Relaxed structures: Sr2Rh5Zn5

In Sr2Rh5Zn5, one Sr atom in 4 (next to 12 Rh and 6 Zn) was replaced by Na, Ca or Eu. All runs used one cell of 24 atoms, in which the atoms and the lattice relaxed.

Sr2Rh5Zn5 (Pmmm), relaxed in PBEsol:
{"group": "Pmmm", "cell": {"a": 4.017, "b": 5.531, "c": 9.199}, "sites": [["Rh", "1d", 0.5, 0, 0.5], ["Rh", "4v", 0.5, 0.2533, 0.2474], ["Sr", "1a", 0, 0, 0], ["Sr", "1g", 0, 0.5, 0.5], ["Zn", "1f", 0.5, 0.5, 0], ["Zn", "2q", 0, 0, 0.3316], ["Zn", "2r", 0, 0.5, 0.1758]]}

Na substituting for Sr (next to 12 Rh and 6 Zn) in Sr2Rh5Zn5 (Pmmm), 1 in 4, relaxed in PBEsol:
{"group": "Fmmm", "cell": {"a": 8.079, "b": 10.975, "c": 18.266}, "sites": [["Na", "4a", 0, 0, 0], ["Rh", "8e", 0.25, 0.25, 0], ["Rh", "32p", 0.2455, 0.1231, 0.3742], ["Sr", "4b", 0, 0, 0.5], ["Sr", "8c", 0, 0.25, 0.25], ["Zn", "8d", 0.25, 0, 0.25], ["Zn", "8i", 0, 0, 0.1531], ["Zn", "8i", 0, 0, 0.3366], ["Zn", "16m", 0, 0.2412, 0.0824]]}

Na substituting for Sr (next to 12 Rh and 6 Zn) in Sr2Rh5Zn5 (Pmmm), 1 in 4, relaxed in r2SCAN:
{"group": "Fmmm", "cell": {"a": 8.074, "b": 11.098, "c": 18.416}, "sites": [["Na", "4a", 0, 0, 0], ["Rh", "8e", 0.25, 0.25, 0], ["Rh", "32p", 0.2453, 0.1229, 0.3739], ["Sr", "4b", 0, 0, 0.5], ["Sr", "8c", 0, 0.25, 0.25], ["Zn", "8d", 0.25, 0, 0.25], ["Zn", "8i", 0, 0, 0.1521], ["Zn", "8i", 0, 0, 0.3368], ["Zn", "16m", 0, 0.2406, 0.0821]]}

Ca substituting for Sr (next to 12 Rh and 6 Zn) in Sr2Rh5Zn5 (Pmmm), 1 in 4, relaxed in PBEsol:
{"group": "Fmmm", "cell": {"a": 8.042, "b": 11.019, "c": 18.317}, "sites": [["Ca", "4a", 0, 0, 0], ["Rh", "8e", 0.25, 0.25, 0], ["Rh", "32p", 0.2491, 0.1228, 0.3747], ["Sr", "4b", 0, 0, 0.5], ["Sr", "8c", 0, 0.25, 0.25], ["Zn", "8d", 0.25, 0, 0.25], ["Zn", "8i", 0, 0, 0.1594], ["Zn", "8i", 0, 0, 0.3374], ["Zn", "16m", 0, 0.2471, 0.0836]]}

Ca substituting for Sr (next to 12 Rh and 6 Zn) in Sr2Rh5Zn5 (Pmmm), 1 in 4, relaxed in r2SCAN:
{"group": "Fmmm", "cell": {"a": 8.042, "b": 11.144, "c": 18.47}, "sites": [["Ca", "4a", 0, 0, 0], ["Rh", "8e", 0.25, 0.25, 0], ["Rh", "32p", 0.2491, 0.1223, 0.3746], ["Sr", "4b", 0, 0, 0.5], ["Sr", "8c", 0, 0.25, 0.25], ["Zn", "8d", 0.25, 0, 0.25], ["Zn", "8i", 0, 0, 0.159], ["Zn", "8i", 0, 0, 0.3375], ["Zn", "16m", 0, 0.2468, 0.0835]]}

Eu substituting for Sr (next to 12 Rh and 6 Zn) in Sr2Rh5Zn5 (Pmmm), 1 in 4, spin-polarized, relaxed in PBEsol:
{"group": "Fmmm", "cell": {"a": 8.03, "b": 11.04, "c": 18.343}, "sites": [["Eu", "4a", 0, 0, 0], ["Rh", "8e", 0.25, 0.25, 0], ["Rh", "32p", 0.2494, 0.1228, 0.1253], ["Sr", "4b", 0, 0, 0.5], ["Sr", "8c", 0, 0.25, 0.25], ["Zn", "8d", 0.25, 0, 0.25], ["Zn", "8i", 0, 0, 0.1618], ["Zn", "8i", 0, 0, 0.3377], ["Zn", "16m", 0, 0.2495, 0.084]]}

Eu substituting for Sr (next to 12 Rh and 6 Zn) in Sr2Rh5Zn5 (Pmmm), 1 in 4, spin-polarized, relaxed in r2SCAN:
{"group": "Fmmm", "cell": {"a": 8.028, "b": 11.166, "c": 18.517}, "sites": [["Eu", "4a", 0, 0, 0], ["Rh", "8e", 0.25, 0.25, 0], ["Rh", "32p", 0.2496, 0.1229, 0.126], ["Sr", "4b", 0, 0, 0.5], ["Sr", "8c", 0, 0.25, 0.25], ["Zn", "8d", 0.25, 0, 0.25], ["Zn", "8i", 0, 0, 0.1614], ["Zn", "8i", 0, 0, 0.3381], ["Zn", "16m", 0, 0.2495, 0.0839]]}
